Relaxed structures: P-6m2 WN(0001) on Pm-3n W(110)

10 cells of WN(0001) on 2 of W(110), with [10-10] along [001]; the film is strained by +2.2% and +0.2% in the plane and −0.7% along its normal. The learned potential PET-MAD placed the film on the substrate, for up to three pairs of terminations. DFT then relaxed up to 6 Å on each side of the interface, with the rest of the substrate held and the rest of the film rigid, and the same atoms of each slab alone.

The interface (40 N and 104 W atoms), relaxed in r2SCAN+rVV10:
144
Lattice="5.037 0 0 0 14.2469 0 0 0 38.4" pbc="T T F"
W 1.268 1.779 6.884
W 3.787 1.777 6.883
W 1.268 8.903 6.884
W 3.787 8.9 6.883
W 2.517 4.515 7.57
W 0.004 6.162 7.572
W 2.517 11.639 7.57
W 0.004 13.286 7.572
W 0 3.604 8.356
W 2.523 7.077 8.355
W 0 10.728 8.356
W 2.523 14.2 8.355
W 0 0.848 9.342
W 2.519 2.713 9.343
W 0 7.971 9.342
W 2.519 9.837 9.343
W 1.259 5.341 10.213
W 3.778 5.343 10.216
W 1.259 12.465 10.213
W 3.778 12.467 10.216
W 2.518 0.884 11.092
W 5.037 2.677 11.092
W 2.518 8.007 11.092
W 5.037 9.8 11.092
W 0 0 11.99
W 2.519 3.562 11.99
W 0 7.124 11.99
W 2.519 10.685 11.99
W 0 4.452 12.881
W 2.519 6.233 12.881
W 0 11.576 12.881
W 2.519 13.357 12.881
W 1.259 1.781 13.771
W 3.778 1.781 13.771
W 1.259 8.904 13.771
W 3.778 8.904 13.771
W 2.519 4.452 14.661
W 0 6.233 14.661
W 2.519 11.576 14.661
W 0 13.357 14.661
W 2.509 0.014 15.545
W 5.022 3.549 15.549
W 2.524 7.124 15.57
W 0.012 10.682 15.576
W 5.026 0.862 16.47
W 2.498 2.701 16.473
W 0.011 8.003 16.501
W 2.534 9.811 16.489
W 1.246 5.325 17.316
W 3.761 5.322 17.312
W 1.264 12.483 17.304
W 3.793 12.49 17.308
W 2.494 0.895 18.158
W 4.995 2.656 18.161
W 2.51 7.998 18.226
W 0.025 9.791 18.274
W 2.552 10.677 19.22
W 4.977 7.155 19.299
W 5.01 0.252 19.355
W 2.452 3.282 19.372
W 5 4.56 19.798
W 2.492 5.855 19.766
W 0.036 11.921 19.77
W 2.522 13.246 19.81
W 1.665 8.408 20.764
W 4.049 9.457 21.043
W 3.465 0.999 21.677
W 0.936 2.527 21.669
W 1.229 10.843 21.834
W 3.485 3.951 21.87
W 1.087 5.486 21.928
W 3.75 6.846 21.886
W 3.576 12.283 21.932
W 0.967 13.81 21.876
N 0.102 1.06 23.206
N 2.628 2.465 23.21
N 2.688 13.888 23.243
N 0.177 3.884 23.251
N 2.726 5.355 23.347
N 0.239 6.753 23.44
N 2.776 8.146 23.434
N 0.232 9.627 23.415
N 0.188 12.436 23.378
N 2.722 11.026 23.455
W 3.516 1.071 24.613
W 1.002 2.457 24.607
W 3.536 3.872 24.679
W 1.034 5.311 24.718
W 3.58 6.756 24.718
W 1.079 8.187 24.656
W 3.584 9.59 24.666
W 1.037 11.025 24.712
W 3.542 12.465 24.723
W 1.013 13.901 24.678
N 0.186 1.055 26.104
N 2.704 2.473 26.11
N 0.186 3.878 26.091
N 2.719 5.309 26.111
N 0.205 6.752 26.128
N 2.724 8.172 26.128
N 0.205 9.602 26.125
N 2.716 11.028 26.131
N 0.195 12.468 26.118
N 2.699 13.901 26.085
W 3.577 1.051 27.53
W 1.058 2.476 27.53
W 3.577 3.9 27.53
W 1.058 5.325 27.53
W 3.577 6.75 27.53
W 1.058 8.175 27.53
W 3.577 9.599 27.53
W 1.058 11.024 27.53
W 3.577 12.449 27.53
W 1.058 13.873 27.53
N 0.209 1.051 28.882
N 2.727 2.475 28.882
N 0.209 3.9 28.882
N 2.727 5.325 28.882
N 0.209 6.749 28.882
N 2.727 8.174 28.882
N 0.209 9.599 28.882
N 2.727 11.024 28.882
N 0.209 12.448 28.882
N 2.727 13.873 28.882
W 3.553 1.052 30.429
W 1.035 2.476 30.429
W 3.553 3.901 30.429
W 1.035 5.326 30.429
W 3.553 6.75 30.429
W 1.035 8.175 30.429
W 3.553 9.6 30.429
W 1.035 11.024 30.429
W 3.553 12.449 30.429
W 1.035 13.874 30.429
N 0.177 1.054 31.541
N 2.695 2.479 31.541
N 0.177 3.904 31.541
N 2.695 5.328 31.541
N 0.177 6.753 31.541
N 2.695 8.178 31.541
N 0.177 9.602 31.541
N 2.695 11.027 31.541
N 0.177 12.452 31.541
N 2.695 13.876 31.541

The strained slab of P-6m2 WN(0001) alone (40 N and 40 W atoms), relaxed in r2SCAN+rVV10:
80
Lattice="5.037 0 0 0 14.2469 0 0 0 23.04" pbc="T T F"
W 3.534 1.062 6.693
W 1.015 2.487 6.692
W 3.534 3.911 6.693
W 1.016 5.336 6.692
W 3.534 6.761 6.693
W 1.016 8.185 6.692
W 3.534 9.61 6.693
W 1.015 11.035 6.693
W 3.534 12.459 6.692
W 1.015 13.884 6.692
N 0.135 1.062 8.09
N 2.653 2.487 8.09
N 0.135 3.912 8.09
N 2.654 5.337 8.09
N 0.135 6.761 8.09
N 2.654 8.186 8.09
N 0.135 9.611 8.09
N 2.654 11.035 8.09
N 0.135 12.46 8.09
N 2.654 13.885 8.09
W 3.516 1.062 9.474
W 0.997 2.487 9.475
W 3.516 3.912 9.474
W 0.997 5.336 9.475
W 3.516 6.761 9.474
W 0.997 8.186 9.475
W 3.516 9.61 9.475
W 0.997 11.035 9.475
W 3.516 12.46 9.475
W 0.997 13.884 9.475
N 0.16 1.062 10.926
N 2.678 2.487 10.926
N 0.16 3.912 10.926
N 2.678 5.336 10.926
N 0.16 6.761 10.926
N 2.678 8.186 10.926
N 0.16 9.61 10.926
N 2.678 11.035 10.926
N 0.16 12.46 10.926
N 2.678 13.884 10.926
W 3.545 1.062 12.334
W 1.027 2.487 12.334
W 3.545 3.911 12.334
W 1.027 5.336 12.334
W 3.545 6.761 12.334
W 1.027 8.185 12.334
W 3.545 9.61 12.334
W 1.027 11.035 12.334
W 3.545 12.46 12.334
W 1.027 13.884 12.334
N 0.177 1.062 13.686
N 2.696 2.486 13.686
N 0.177 3.911 13.686
N 2.696 5.336 13.686
N 0.177 6.76 13.686
N 2.696 8.185 13.686
N 0.177 9.61 13.686
N 2.696 11.034 13.686
N 0.177 12.459 13.686
N 2.696 13.884 13.686
W 3.522 1.063 15.233
W 1.004 2.487 15.233
W 3.522 3.912 15.233
W 1.004 5.337 15.233
W 3.522 6.761 15.233
W 1.004 8.186 15.233
W 3.522 9.611 15.233
W 1.004 11.035 15.233
W 3.522 12.46 15.233
W 1.004 13.885 15.233
N 0.145 1.065 16.345
N 2.664 2.49 16.345
N 0.145 3.915 16.345
N 2.664 5.339 16.345
N 0.145 6.764 16.345
N 2.664 8.189 16.345
N 0.145 9.613 16.345
N 2.664 11.038 16.345
N 0.145 12.463 16.345
N 2.664 13.887 16.345

The interface (40 N and 104 W atoms), relaxed in r2SCAN+rVV10:
144
Lattice="5.037 0 0 0 14.2469 0 0 0 38.4" pbc="T T F"
W 0.009 6.944 6.599
W 0.009 14.067 6.599
W 2.532 6.503 7.278
W 2.532 13.626 7.278
W 0.01 4.253 7.462
W 0.01 11.376 7.462
W 1.265 1.752 8.297
W 3.783 1.754 8.298
W 1.265 8.875 8.297
W 3.783 8.877 8.298
W 2.521 4.447 8.88
W 2.521 11.57 8.88
W 0.005 6.198 9.003
W 0.005 13.322 9.003
W 2.521 7.099 9.948
W 2.521 14.222 9.948
W 0.002 3.551 9.976
W 0.002 10.674 9.976
W 5.035 0.864 10.84
W 2.517 2.703 10.82
W 5.035 7.988 10.84
W 2.517 9.826 10.82
W 1.261 5.332 11.688
W 3.777 5.334 11.69
W 1.261 12.455 11.688
W 3.777 12.458 11.69
W 2.519 0.89 12.594
W 0 2.671 12.594
W 2.519 8.014 12.594
W 0 9.795 12.594
W 0 0 13.484
W 2.519 3.562 13.484
W 0 7.124 13.484
W 2.519 10.685 13.484
W 0 4.452 14.375
W 2.519 6.233 14.375
W 0 11.576 14.375
W 2.519 13.357 14.375
W 1.286 8.892 15.223
W 3.826 8.9 15.243
W 1.221 1.772 15.287
W 3.74 1.768 15.284
W 2.517 11.618 16.103
W 5.025 13.363 16.135
W 2.504 4.4 16.167
W 0.038 6.248 16.172
W 2.591 7.05 16.968
W 2.529 0.007 17.094
W 4.999 3.538 17.068
W 0.019 10.699 17.128
W 2.63 9.648 17.64
W 4.987 0.911 17.989
W 2.44 2.642 17.991
W 0.134 8.082 18.052
W 1.279 5.334 18.779
W 3.821 5.324 18.809
W 0.954 12.662 18.755
W 2.755 7.757 19.511
W 3.449 12.683 19.526
W 4.843 2.691 19.84
W 4.359 10.195 19.849
W 2.175 0.814 19.899
W 1.814 10.222 19.986
W 2.259 3.662 20.551
W 0.269 7.379 20.681
W 0.744 12.694 21.257
W 5.003 4.863 21.54
W 2.63 6.075 21.517
W 0.883 1.099 22.127
W 3.136 8.504 22.077
W 3.363 13.853 22.124
W 3.502 2.365 22.229
W 3.235 11.249 22.175
W 0.629 9.799 22.258
N 2.455 1.084 23.623
N 4.989 5.327 23.638
N 2.45 6.828 23.609
N 5.005 2.512 23.72
N 4.897 8.301 23.669
N 2.362 9.748 23.659
N 4.894 11.107 23.744
N 2.462 12.547 23.735
N 4.97 13.934 23.683
N 2.512 3.883 23.755
W 0.82 3.946 24.927
W 3.312 5.367 24.914
W 0.754 6.807 24.884
W 0.764 1.094 25.006
W 3.322 2.536 25.031
W 3.264 8.234 24.957
W 0.712 9.662 25.027
W 3.275 11.1 25.032
W 0.754 12.528 24.953
W 3.322 13.937 25.014
N 2.444 1.107 26.419
N 4.981 2.536 26.421
N 2.451 3.956 26.417
N 4.966 5.383 26.359
N 2.43 6.804 26.375
N 4.935 8.225 26.401
N 2.418 9.649 26.409
N 4.951 11.086 26.435
N 2.428 12.516 26.445
N 4.965 13.934 26.421
W 0.779 1.108 27.823
W 3.298 2.533 27.823
W 0.779 3.958 27.823
W 3.298 5.382 27.823
W 0.779 6.807 27.823
W 3.298 8.232 27.823
W 0.779 9.656 27.823
W 3.298 11.081 27.823
W 0.779 12.506 27.823
W 3.298 13.93 27.823
N 2.448 1.108 29.175
N 4.967 2.533 29.175
N 2.448 3.957 29.175
N 4.967 5.382 29.175
N 2.448 6.807 29.175
N 4.967 8.231 29.175
N 2.448 9.656 29.175
N 4.967 11.081 29.175
N 2.448 12.505 29.175
N 4.967 13.93 29.175
W 0.756 1.109 30.722
W 3.275 2.534 30.722
W 0.756 3.958 30.722
W 3.275 5.383 30.722
W 0.756 6.808 30.722
W 3.275 8.232 30.722
W 0.756 9.657 30.722
W 3.275 11.082 30.722
W 0.756 12.506 30.722
W 3.275 13.931 30.722
N 2.416 1.111 31.834
N 4.935 2.536 31.834
N 2.416 3.961 31.834
N 4.935 5.385 31.834
N 2.416 6.81 31.834
N 4.935 8.235 31.834
N 2.416 9.659 31.834
N 4.935 11.084 31.834
N 2.416 12.509 31.834
N 4.935 13.934 31.834
